Relaxed surfaces of Si13Ta20 (C2/c)

Miller indices refer to the conventional cell with roughly a = 48.3 Å, b = 6.6 Å, c = 6.5 Å, beta = 92.5°. A slab's termination, or an adsorbate's site, needn't be the most stable one. Unless it was free, the lattice is the bulk crystal's, which may come from another functional.

A (100) slab (26 Si and 40 Ta atoms), relaxed in r2SCAN:
66
Lattice="6.5333 0 0 0 6.5559 0 0 0 38.1797" pbc="T T F"
Si 4.895 1.639 7.475
Si 1.628 4.917 7.475
Ta 2.755 0.508 8.48
Ta 0.501 2.771 8.48
Ta 3.767 3.785 8.48
Ta 6.022 6.048 8.48
Si 0.795 0.803 10.185
Ta 4.895 1.639 10.245
Si 2.462 2.475 10.186
Si 5.728 4.08 10.186
Ta 1.628 4.917 10.245
Si 4.062 5.753 10.185
Ta 2.702 0.562 11.975
Ta 0.556 2.716 11.976
Ta 3.822 3.839 11.976
Ta 5.969 5.994 11.975
Si 4.896 1.639 13.16
Si 1.63 4.917 13.16
Ta 0.548 0.552 14.356
Ta 2.713 2.726 14.356
Ta 5.98 3.83 14.356
Ta 3.814 6.004 14.356
Si 2.477 0.79 16.127
Ta 4.898 1.639 16.126
Si 0.786 2.487 16.127
Si 4.053 4.068 16.127
Ta 1.631 4.917 16.126
Si 5.743 5.765 16.127
Ta 0.552 0.555 17.903
Ta 2.712 2.723 17.903
Ta 5.979 3.833 17.903
Ta 3.819 6.001 17.903
Si 4.9 1.639 19.09
Si 1.633 4.917 19.09
Ta 2.714 0.555 20.276
Ta 0.554 2.723 20.276
Ta 3.821 3.833 20.276
Ta 5.981 6.001 20.276
Si 0.79 0.79 22.053
Ta 4.902 1.639 22.053
Si 2.48 2.487 22.053
Si 5.747 4.068 22.053
Ta 1.635 4.917 22.053
Si 4.057 5.765 22.053
Ta 2.719 0.552 23.824
Ta 0.553 2.726 23.824
Ta 3.82 3.83 23.824
Ta 5.986 6.004 23.824
Si 4.903 1.639 25.02
Si 1.637 4.917 25.02
Ta 0.564 0.562 26.204
Ta 2.711 2.716 26.204
Ta 5.978 3.839 26.204
Ta 3.831 5.994 26.204
Ta 4.905 1.639 27.935
Ta 1.638 4.917 27.935
Si 2.471 0.803 27.995
Si 0.805 2.475 27.994
Si 4.072 4.08 27.994
Si 5.738 5.753 27.995
Ta 0.511 0.508 29.7
Ta 2.766 2.771 29.7
Ta 6.033 3.785 29.7
Ta 3.778 6.048 29.7
Si 4.905 1.639 30.705
Si 1.639 4.917 30.705

A (711) slab (78 Si and 120 Ta atoms), relaxed in r2SCAN:
198
Lattice="9.2554 0 0 -2.9735 29.546 0 0 0 26.3534" pbc="T T F"
Si 0.025 10.663 7.548
Si 3.613 24.811 7.607
Si 5.971 24.752 7.584
Si 2.468 21.141 7.759
Si 6.525 2.886 7.888
Si 8.88 2.888 7.902
Ta 1.568 8.677 7.918
Ta 4.709 22.434 8.033
Si -2.255 28.63 8.01
Si 2.535 28.641 8.018
Ta 7.735 0.543 8.135
Si 0.645 6.397 8.112
Si 0.111 18.162 8.097
Ta 4.773 27.191 8.113
Si 5.516 6.876 8.305
Ta 7.946 8.301 8.327
Ta 7.653 5.251 8.434
Si 0.142 25.563 8.477
Ta 0.148 13.342 8.56
Ta -1.192 15.93 8.614
Ta 1.503 15.989 8.618
Si 3.093 3.54 8.795
Ta 2.355 11.21 8.83
Ta 1.672 23.483 8.815
Ta 7.102 11.205 8.857
Ta 0.182 20.771 8.918
Ta -1.352 23.487 8.88
Ta 1.517 1.472 9.083
Ta 4.665 1.461 9.107
Ta 2.402 18.765 9.176
Ta 0.138 28.247 9.166
Si 4.74 12 9.291
Ta 7.124 18.645 9.265
Ta 3.032 6.275 9.509
Ta 4.803 9.285 9.494
Ta -2.164 26.264 9.456
Ta 2.454 26.282 9.454
Ta 4.763 16.848 9.708
Ta 0.783 4.266 9.778
Ta 5.381 4.287 9.767
Ta 3.139 14.101 9.81
Ta 6.334 14.104 9.814
Si 4.789 19.463 9.826
Ta 4.756 24.357 10.014
Si 2.323 8.894 10.181
Ta 0.107 10.352 10.237
Ta 6.348 21.565 10.198
Ta 7.722 2.346 10.304
Ta 3.247 21.585 10.256
Si 4.777 26.879 10.545
Ta 3.265 29.084 10.525
Ta 6.266 29.082 10.515
Si 7.195 9.146 10.569
Ta 0.031 7.28 10.654
Si -1.024 12.639 10.717
Ta 6.144 6.9 10.834
Si 1.371 12.55 10.769
Si 7.765 4.878 10.858
Ta 0.145 17.762 10.879
Si 2.47 16.374 10.987
Si 7.081 16.36 10.974
Ta 0.157 14.922 11.065
Si -1.055 20.052 11.095
Si 1.354 20.054 11.118
Ta 0.143 25.268 11.192
Ta 0.169 22.423 11.333
Si -2.171 23.862 11.328
Si 2.461 23.877 11.324
Si -1.061 27.584 11.401
Si 1.344 27.58 11.405
Ta 3.09 3.223 11.488
Ta 3.112 0.382 11.64
Si 0.794 1.827 11.63
Si 5.415 1.836 11.639
Si 4.714 13.263 11.579
Si 1.868 5.554 11.726
Ta 6.309 11.291 11.658
Si 4.27 5.488 11.768
Ta 3.232 10.881 11.817
Si 5.275 9.064 12.1
Ta 3.271 18.635 12.144
Ta 6.289 18.614 12.146
Si 4.801 20.718 12.098
Ta 3.151 7.788 12.232
Si 0.97 9.246 12.296
Ta 4.787 15.843 12.305
Ta 3.237 26.147 12.483
Ta 6.316 26.149 12.489
Si 4.775 28.277 12.471
Ta 7.071 13.914 12.647
Si 7.79 6.316 12.739
Ta 2.458 13.934 12.657
Ta 4.783 23.29 12.674
Ta 0.036 4.119 12.82
Ta 6.221 4.12 12.816
Ta 7.746 1.298 12.972
Ta 2.484 21.399 13.032
Ta 7.092 21.4 13.023
Ta 0.172 11.799 13.102
Ta 7.733 8.992 13.252
Ta -2.16 28.937 13.33
Ta 2.447 28.938 13.321
Ta 0.159 19.493 13.382
Ta -1.387 16.672 13.533
Ta 1.684 16.671 13.537
Si 0.115 14.476 13.614
Ta 0.834 6.877 13.706
Ta 5.447 6.858 13.697
Ta 0.148 27.047 13.679
Si 0.157 22.061 13.882
Ta -1.385 24.188 13.865
Ta 1.695 24.19 13.87
Ta 3.118 4.948 14.048
Si 6.935 11.545 14.058
Ta 4.754 13.003 14.122
Ta 1.616 2.178 14.208
Ta 4.634 2.156 14.21
Si 3.104 0.073 14.255
Si 2.63 11.727 14.253
Ta 4.673 9.91 14.536
Si 6.037 15.237 14.627
Si 3.635 15.304 14.586
Ta 1.596 9.501 14.695
Si 2.49 18.955 14.714
Si 7.111 18.964 14.724
Ta 4.793 20.409 14.714
Si 3.191 7.529 14.774
Ta 4.815 17.569 14.865
Si 3.587 22.757 14.948
Si 5.993 22.754 14.953
Si -2.153 26.475 15.026
Si 2.47 26.46 15.029
Ta 4.763 27.914 15.02
Si 6.551 0.737 15.235
Ta 4.788 25.069 15.161
Si 8.96 0.739 15.258
Ta 7.748 5.869 15.288
Si 0.824 4.431 15.379
Si 5.435 4.417 15.366
Ta 7.76 3.029 15.474
Ta 1.761 13.891 15.52
Si 0.14 15.914 15.495
Si -0.326 8.153 15.636
Si 6.534 8.242 15.584
Ta 7.874 13.511 15.699
Si 0.71 11.645 15.784
Ta -1.334 21.255 15.839
Ta 1.666 21.254 15.829
Si 0.155 23.458 15.809
Ta 0.183 18.445 16.05
Ta 7.798 10.44 16.116
Ta 1.684 28.752 16.097
Si 5.582 11.897 16.172
Ta -1.417 28.772 16.155
Ta 0.175 25.98 16.34
Si 3.116 1.329 16.527
Ta 1.571 6.687 16.539
Ta 4.766 6.69 16.543
Ta 3.142 3.943 16.645
Ta 2.524 16.504 16.586
Ta 7.122 16.525 16.576
Ta 4.873 14.516 16.844
Ta 3.102 11.506 16.86
Ta -2.159 24.073 16.898
Ta 2.477 24.055 16.9
Ta 0.781 2.146 17.088
Si 3.165 8.791 17.062
Ta 5.503 2.026 17.178
Ta 3.24 19.33 17.247
Ta 4.793 22.09 17.187
Ta 6.388 19.32 17.27
Ta 7.723 0.02 17.435
Ta 0.803 9.587 17.497
Ta 5.55 9.582 17.523
Ta 3.26 26.854 17.538
Ta 6.283 26.85 17.474
Si 4.812 17.251 17.559
Ta 6.402 4.802 17.735
Ta -0.158 4.861 17.739
Ta 7.757 7.449 17.793
Ta 0.252 15.54 17.919
Si 4.79 24.774 17.876
Ta -0.041 12.491 18.026
Si 2.389 13.915 18.049
Si 7.26 14.395 18.241
Ta 0.17 20.248 18.218
Ta 0.158 23.147 18.241
Si 7.794 2.629 18.257
Si -2.069 21.707 18.344
Si 2.397 21.696 18.335
Ta 0.223 27.903 18.32
Ta 6.337 12.114 18.436
Si -0.975 17.903 18.451
Si 1.38 17.906 18.466
Si 2.463 29.196 18.594
Si 1.318 25.526 18.746
Si 7.88 10.129 18.805
Si -1.04 25.585 18.769

A (91-1) slab (78 Si and 120 Ta atoms), relaxed in r2SCAN with the first 75 atoms held:
198
Lattice="9.2554 0 0 -3.1014 31.4821 0 0 0 25.585" pbc="T T F"
Si 0.031 9.012 10.872
Si -0.886 13.765 11.013
Ta 1.599 14.695 11.011
Si 2.804 17.184 11.12
Ta 1.577 19.588 11.098
Si 0.418 17.265 11.183
Si -0.744 21.011 11.235
Si 3.867 21.022 11.222
Si 4.054 13.566 11.253
Si 0.35 24.771 11.342
Si 2.75 24.771 11.341
Ta 1.543 27.112 11.3
Ta 1.555 22.431 11.385
Ta 4.631 3.14 11.52
Si -0.772 28.527 11.452
Si 3.856 28.526 11.453
Si 3.436 0.8 11.564
Si 5.836 0.8 11.563
Ta 1.542 29.941 11.605
Si 2.319 4.549 11.683
Si 6.93 4.56 11.67
Si 5.768 8.306 11.723
Si 2.132 12.005 11.653
Ta 4.609 5.983 11.807
Si 3.382 8.387 11.785
Ta 4.587 10.876 11.894
Si 7.072 11.806 11.892
Si 6.155 16.559 12.034
Ta -1.556 18.637 12.244
Ta 4.65 18.64 12.252
Si 6.182 24.004 12.266
Ta 6.182 14.064 12.419
Si 0.011 0.034 12.487
Ta -1.549 26.135 12.477
Ta 4.649 26.136 12.475
Ta 6.185 21.424 12.592
Ta 1.535 2.165 12.695
Ta 7.734 2.17 12.695
Si 0.043 7.566 12.773
Ta 7.659 9.58 12.808
Ta 6.172 28.938 12.814
Ta -0.761 15.784 12.908
Ta 3.885 15.772 12.922
Ta -0.01 4.97 13.017
Ta 1.545 9.867 13.11
Ta -0.756 23.295 13.124
Ta 3.872 23.294 13.125
Ta -0.771 30.803 13.342
Ta 3.856 30.803 13.341
Ta 0.03 12.749 13.356
Ta 1.584 17.646 13.449
Ta 6.944 6.843 13.544
Ta 2.335 6.832 13.558
Ta 3.171 13.035 13.659
Si 1.531 15.049 13.693
Ta 1.556 25.16 13.652
Ta 3.095 20.445 13.771
Ta 0.039 20.45 13.771
Ta 4.645 1.191 13.875
Ta 4.647 8.552 14.047
Si 1.563 22.581 13.979
Ta 0.022 27.963 13.989
Ta 3.079 27.961 13.991
Ta 3.13 3.979 14.222
Ta 6.18 3.976 14.214
Si 1.546 30.094 14.2
Si 4.674 6.057 14.433
Si 3.758 10.809 14.574
Ta 6.243 11.739 14.572
Si 7.448 14.229 14.681
Si 5.061 14.31 14.743
Ta 6.221 16.632 14.659
Si -0.557 10.61 14.814
Si -0.744 18.066 14.783
Si 3.9 18.055 14.796
Si 4.98 20.132 7.427
Si -1.91 20.158 7.428
Si -0.806 16.45 7.598
Si -1.902 27.726 7.661
Si 4.987 27.726 7.662
Ta 6.199 17.754 7.83
Ta 6.163 22.498 7.821
Si -0.844 23.96 7.828
Si 3.93 23.969 7.824
Si 1.186 3.779 7.888
Si 8.073 3.777 7.89
Si 1.099 11.361 8.017
Si 6.419 15.066 7.997
Ta 6.174 25.361 8.039
Si 2.256 0.01 8.051
Si 7.017 0.009 8.051
Si 8.028 11.48 8.13
Ta 6.163 30.042 8.057
Ta 0.009 1.412 8.259
Ta -0.006 6.102 8.284
Si 6.998 7.544 8.276
Si 2.228 7.567 8.267
Si 1.56 19.529 8.322
Ta -0.028 8.986 8.434
Si 2.539 14.819 8.361
Ta 0.043 13.917 8.606
Si 1.544 27.029 8.55
Ta -0.052 21.539 8.727
Ta 3.153 21.553 8.72
Si 4.627 3.068 8.774
Ta 1.44 16.953 8.882
Si 4.699 10.689 9.04
Ta 1.547 24.301 9.044
Ta -0.029 29.067 8.959
Ta 3.112 29.066 8.96
Ta 3.07 5.114 9.188
Ta 6.185 5.11 9.182
Ta 2.99 12.551 9.231
Ta 4.636 0.333 9.264
Ta -0.769 18.725 9.297
Ta 3.832 18.741 9.284
Ta 4.618 7.874 9.455
Ta -0.749 26.209 9.459
Ta 3.841 26.21 9.457
Ta 6.257 12.887 9.595
Ta 2.335 2.248 9.679
Ta 6.927 2.249 9.679
Ta 2.334 9.812 9.874
Ta 6.931 9.803 9.886
Ta 4.613 15.78 9.871
Ta 6.178 20.577 9.858
Ta -1.504 15.977 10.101
Ta 6.171 28.101 10.095
Si 6.134 18.04 10.241
Ta 0.004 4.14 10.322
Ta -1.568 23.366 10.293
Ta 4.677 23.368 10.291
Ta 0.02 11.514 10.494
Si 6.177 25.556 10.477
Ta -1.583 30.882 10.512
Ta 4.656 30.885 10.512
Si 0.007 1.588 10.697
Ta 1.524 6.911 10.737
Ta 7.773 6.904 10.74
Ta 6.185 24.164 14.822
Si -1.862 21.803 14.923
Si 4.987 21.802 14.927
Ta 0.023 0.186 15.038
Ta 6.197 19.488 14.986
Si -0.751 25.62 14.986
Si 3.86 25.621 14.987
Si -1.877 29.312 15.141
Si 4.974 29.314 15.141
Si 2.34 1.634 15.205
Si 6.967 1.63 15.201
Si 6.825 9.035 15.182
Ta 6.18 27.007 15.196
Si 1.209 5.358 15.315
Ta 0.023 3.033 15.399
Si 8.052 5.384 15.362
Ta 0.013 7.908 15.41
Si 2.475 8.883 15.591
Ta -0.009 15.736 15.707
Ta 3.125 15.737 15.7
Ta -0.018 23.261 15.924
Ta 3.143 23.262 15.923
Ta 1.539 11.19 15.951
Ta 1.562 18.486 16.081
Ta -0.022 30.756 16.134
Ta 3.12 30.759 16.133
Si 1.574 13.723 16.222
Si 1.571 21.132 16.214
Ta 1.553 25.989 16.303
Ta 3.092 6.619 16.393
Ta -0.819 12.746 16.407
Ta 3.94 12.731 16.391
Si 1.552 28.63 16.422
Ta 4.67 2.008 16.512
Ta 6.234 6.848 16.459
Ta 4.853 9.804 16.641
Ta 3.937 20.244 16.632
Ta -0.795 20.26 16.633
Si 4.707 4.659 16.754
Ta 6.232 14.865 16.945
Ta -0.812 27.772 16.856
Ta 3.918 27.773 16.859
Ta 7.055 3.747 17.074
Ta 2.302 3.755 17.051
Ta -1.673 17.512 17.116
Ta 4.864 17.48 17.104
Ta 6.192 22.403 17.143
Ta 7.759 10.078 17.19
Ta -1.711 25.032 17.31
Ta 4.828 25.031 17.309
Ta 6.181 29.888 17.361
Ta 1.406 0.985 17.529
Ta 7.905 0.995 17.528
Ta 0.057 5.563 17.541
Si 6.142 12.072 17.487
Si 6.196 19.713 17.781
Si -0.742 7.857 18.015
Si 6.182 27.225 18.001
Si 0.048 3.077 18.234

A (71-2) slab (104 Si and 160 Ta atoms), relaxed in r2SCAN:
264
Lattice="14.6493 0 0 -6.3401 25.9581 0 0 0 25.9952" pbc="T T F"
Si 11.024 6.671 7.524
Si 1.988 23.299 7.463
Si -1.688 23.477 7.525
Ta 0.726 9.79 7.843
Si 5.437 13.212 7.968
Ta 7.582 15.015 8.01
Ta 0.119 21.659 7.97
Ta -1.302 5.663 8.08
Ta 8.508 6.136 8.062
Si 1.859 14.4 8.09
Ta 4.129 15.397 8.134
Si -2.186 17.397 8.12
Ta -4.164 23.178 8.116
Si 4.292 23.563 8.124
Ta 6.662 8.248 8.245
Si 8.653 17.334 8.179
Si 7.928 23.643 8.161
Si 6.582 0.703 8.388
Ta 10.663 15.656 8.399
Ta 10.991 4.103 8.495
Ta 5.077 6.096 8.494
Ta -0.76 15.073 8.468
Ta 6.038 25.486 8.467
Ta -1.784 8.374 8.637
Ta 3.27 8.526 8.586
Si 7.766 10.493 8.576
Si 11.292 10.61 8.579
Si 0.737 7.303 8.734
Ta 6.106 17.318 8.701
Si 3.489 17.786 8.686
Si 0.081 17.522 8.783
Ta 2.69 25.561 8.802
Ta -2.229 25.753 8.805
Ta 9.588 8.65 8.866
Ta 2.237 2.172 8.967
Ta 5.213 10.669 9.028
Si 2.644 10.973 9.016
Si -4.074 20.664 9.129
Ta 13.47 2.343 9.196
Si 6.847 4.427 9.237
Si -1.122 10.876 9.185
Si 9.437 13.638 9.214
Ta 1.618 19.577 9.214
Si 3.279 4.465 9.293
Ta 0.202 24.054 9.279
Ta -5.662 25.826 9.267
Si 10.93 1.441 9.412
Ta 8.426 2.315 9.401
Ta 0.687 12.618 9.438
Ta 8.079 19.689 9.512
Ta -1.592 19.587 9.572
Ta 6.071 22.201 9.6
Ta 5.072 2.553 9.691
Ta 0.732 4.571 9.785
Ta -2.689 13.104 9.834
Ta 7.19 12.705 9.892
Si 5.898 14.836 9.865
Ta -4.124 17.994 9.912
Ta 2.749 22.226 9.864
Ta 4.612 19.781 10.038
Ta -2.243 22.351 9.993
Si 9.145 4.714 10.126
Ta 3.622 13.285 10.126
Si 12.815 4.623 10.2
Ta 10.987 6.595 10.203
Si 5.142 7.898 10.285
Ta 1.663 15.852 10.345
Si -3.854 24.365 10.319
Ta 9.527 11.206 10.403
Ta 8.984 22.484 10.443
Si 7.194 24.367 10.404
Si 0.22 21.328 10.502
Ta 7.582 6.745 10.621
Ta 2.687 6.783 10.612
Ta 0.734 9.376 10.557
Ta 8.096 16.019 10.744
Ta -1.701 16.465 10.658
Ta 4.627 24.473 10.671
Si -0.555 14.237 10.869
Si 10.704 15.351 10.886
Ta 6.577 0.564 11.034
Si 0.694 1.84 11.012
Ta -0.764 6.934 11.045
Si 6.511 18.33 10.985
Si 2.061 24.546 10.99
Ta 7.091 9.561 11.069
Ta 11.991 9.584 11.06
Ta 4.653 16.608 11.054
Si 2.754 18.271 11.09
Si -1.577 24.647 11.05
Ta 5.108 5.113 11.187
Ta 3.149 0.736 11.407
Ta 12.878 0.766 11.426
Ta 10.96 3.284 11.398
Si 1.872 11.54 11.415
Si 5.407 11.61 11.412
Ta 0.217 18.467 11.421
Si 9.527 8.436 11.504
Ta 3.635 9.709 11.492
Ta 9.5 0.889 11.829
Ta 2.69 3.493 11.809
Ta 7.544 3.486 11.841
Ta -0.718 11.694 11.786
Si 8.77 18.519 11.756
Si -2.404 18.605 11.779
Ta -4.182 20.476 11.815
Si 4.651 21.74 11.79
Si 11.393 11.887 12.065
Ta 9.462 13.603 12.138
Ta -5.639 25.035 12.074
Si 1.059 5.49 12.195
Si 7.686 11.8 12.214
Ta 2.216 20.625 12.206
Ta 7.097 20.597 12.182
Si 5.111 2.383 12.347
Ta -0.763 3.642 12.327
Si 12.056 5.517 12.283
Si 3.45 14.821 12.296
Ta 0.209 23.24 12.278
Ta 6.047 14.093 12.467
Si 0.084 15.952 12.509
Ta 9.496 5.64 12.564
Ta 1.252 13.736 12.618
Ta -1.307 20.809 12.665
Ta -3.201 23.37 12.697
Ta 6.571 23.383 12.711
Si -0.727 8.941 12.836
Ta 4.631 18.985 12.81
Si 3.332 5.784 12.94
Si 6.917 5.76 12.896
Ta 5.118 7.681 12.888
Ta -2.221 14.331 12.947
Ta 10.49 16.879 13.049
Ta 3.15 23.529 13.107
Si 1.351 25.45 13.099
Si 4.937 25.427 13.056
Ta 3.637 12.225 13.185
Si 8.996 22.27 13.159
Ta 1.697 7.827 13.284
Ta 11.47 7.84 13.298
Ta 9.576 10.401 13.331
Ta 7.017 17.474 13.377
Ta -1.228 25.571 13.431
Si 8.185 15.258 13.486
Ta 2.222 17.117 13.528
Si 9.498 2.869 13.648
Ta 0.723 1.61 13.668
Ta 8.06 7.971 13.718
Si 4.819 16.389 13.699
Si -3.787 25.693 13.712
Ta 1.172 10.613 13.813
Ta 6.053 10.585 13.789
Si 0.583 19.411 13.781
Si 7.21 25.72 13.8
Ta -0.742 6.175 13.921
Ta -1.193 17.607 13.857
Si -3.124 19.323 13.93
Ta 7.065 1.766 14.155
Ta 11.919 1.759 14.186
Ta 5.109 4.363 14.166
Si 3.617 9.47 14.205
Ta -2.199 10.734 14.18
Si 10.673 12.605 14.216
Si -0.501 12.691 14.239
Ta 8.987 19.517 14.209
Ta 4.634 21.501 14.503
Si -1.259 22.774 14.491
Ta 3.649 1.968 14.597
Ta 1.731 4.486 14.569
Ta 11.459 4.516 14.588
Ta 8.052 12.743 14.574
Si 2.862 19.601 14.583
Si 6.397 19.67 14.581
Ta 9.501 0.139 14.808
Si 9.846 6.563 14.945
Si 5.515 12.939 14.906
Ta 3.616 14.602 14.942
Ta -3.722 21.627 14.935
Ta 1.178 21.649 14.926
Si -0.734 3.412 14.983
Ta 8.031 4.688 14.961
Si 6.208 6.664 15.005
Si 1.758 12.88 15.01
Ta -5.617 24.276 14.95
Si -2.436 15.859 15.109
Si 8.824 16.973 15.126
Ta 3.642 6.737 15.324
Ta 9.97 14.745 15.337
Ta 0.173 15.191 15.251
Ta 7.535 21.835 15.438
Ta 5.582 24.428 15.383
Ta 0.687 24.465 15.374
Si 8.049 9.882 15.493
Si 1.075 6.843 15.591
Ta -0.716 8.726 15.552
Ta -1.259 20.004 15.592
Si 12.123 6.845 15.676
Ta 6.605 15.359 15.65
Si 3.127 23.312 15.71
Si 1.794 0.629 15.795
Ta -2.718 24.615 15.792
Si 5.464 0.538 15.869
Ta 4.647 17.925 15.869
Ta 10.511 8.859 16.002
Ta 3.657 11.429 15.957
Ta 5.52 8.984 16.131
Ta -2.257 13.216 16.083
Si 2.371 16.374 16.13
Ta 1.079 18.505 16.103
Ta 13.877 0.681 16.21
Ta -3.691 18.106 16.161
Ta 9.537 2.699 16.305
Ta 2.198 9.009 16.395
Ta 9.86 11.623 16.423
Ta 0.19 11.521 16.484
Ta 6.183 2.937 16.594
Si 3.679 3.811 16.583
Ta 7.582 18.592 16.557
Si 11.33 0.787 16.702
Ta -0.718 5.384 16.728
Ta 8.067 7.157 16.716
Si 7.762 0.825 16.758
Ta 1.139 2.909 16.799
Ta 6.651 11.633 16.781
Si -1.168 17.572 16.781
Si 9.391 20.334 16.81
Si -2.306 10.547 16.867
Ta 12.372 3.08 17.028
Si 5.624 20.237 16.979
Ta 3.056 20.542 16.968
Ta -1.32 22.561 17.129
Ta 10.498 5.458 17.19
Ta 5.579 5.649 17.193
Si 8.188 13.688 17.212
Si 4.78 13.425 17.309
Ta 2.162 13.892 17.294
Si 7.531 23.907 17.262
Si -3.024 20.6 17.416
Si 0.503 20.717 17.419
Ta 4.999 22.684 17.409
Ta -4.596 22.837 17.359
Ta 3.618 1.149 17.5
Ta 2.231 5.724 17.529
Ta 9.029 16.137 17.527
Ta 3.192 25.115 17.501
Si 8.027 4.55 17.608
Ta -2.394 15.554 17.596
Si 0.341 7.567 17.834
Si -0.384 13.876 17.816
Ta 1.606 22.962 17.75
Si 3.977 7.647 17.871
Ta 12.433 8.032 17.88
Si 10.455 13.814 17.875
Ta 4.14 15.813 17.862
Si 6.41 16.811 17.905
Ta -0.24 25.074 17.934
Ta -5.078 25.547 17.915
Ta 8.149 9.551 18.025
Ta 0.687 16.195 17.985
Si 2.832 17.998 18.027
Ta 7.543 21.42 18.152
Si 9.956 7.734 18.47
Si 6.281 7.911 18.532
Si -2.756 24.54 18.471
